Relaxed surfaces of CsHf3Sb5 (P6/mmm)

Miller indices refer to the conventional cell with roughly a = 6.0 Å, c = 9.2 Å. A slab's termination, or an adsorbate's site, needn't be the most stable one. Unless it was free, the lattice is the bulk crystal's, which may come from another functional.

A (0001) slab (4 Cs, 12 Hf and 20 Sb atoms), relaxed in r2SCAN with the first 26 atoms held:
36
Lattice="5.9887 0 0 0 10.3728 0 0 0 35.236" pbc="T T F"
Sb 0 0 12.904
Hf 2.994 0 12.904
Hf 1.497 2.593 12.904
Hf 4.492 2.593 12.904
Hf 0 5.186 12.904
Sb 2.994 5.186 12.904
Hf 1.497 7.78 12.904
Hf 4.492 7.78 12.904
Sb 2.994 1.729 15.333
Sb 0 3.458 15.333
Sb 0 6.915 15.333
Sb 2.994 8.644 15.333
Cs 0 0 17.618
Cs 2.994 5.186 17.618
Sb 2.994 1.729 19.903
Sb 0 3.458 19.903
Sb 0 6.915 19.903
Sb 2.994 8.644 19.903
Sb 0 0 22.332
Hf 2.994 0 22.332
Hf 1.497 2.593 22.332
Hf 4.492 2.593 22.332
Hf 0 5.186 22.332
Sb 2.994 5.186 22.332
Hf 1.497 7.78 22.332
Hf 4.492 7.78 22.332
Cs 0 0 8.866
Sb 2.994 1.811 10.49
Sb 0 3.537 10.455
Sb 0 6.836 10.455
Sb 2.994 8.562 10.49
Sb 0 3.375 24.746
Sb 0 6.997 24.746
Sb 2.994 1.65 24.781
Sb 2.994 8.723 24.781
Cs 2.994 5.186 26.37

A (0001) slab (2 Cs, 6 Hf and 10 Sb atoms), relaxed in r2SCAN with the first 9 atoms held:
18
Lattice="5.9887 0 0 -2.9944 5.1864 0 0 0 32.9515" pbc="T T F"
Sb 0 0 12.904
Hf 2.994 0 12.904
Hf -1.497 2.593 12.904
Hf 1.497 2.593 12.904
Sb 2.994 1.729 15.333
Sb 0 3.458 15.333
Cs 0 0 17.618
Sb 2.994 1.729 19.903
Sb 0 3.458 19.903
Cs 0 0 8.968
Sb 2.994 1.729 10.497
Sb 0 3.458 10.497
Hf 2.994 0 22.32
Hf -1.497 2.593 22.32
Hf 1.497 2.593 22.32
Sb 0 0 22.373
Sb 2.994 1.729 24.766
Sb 0 3.458 24.766
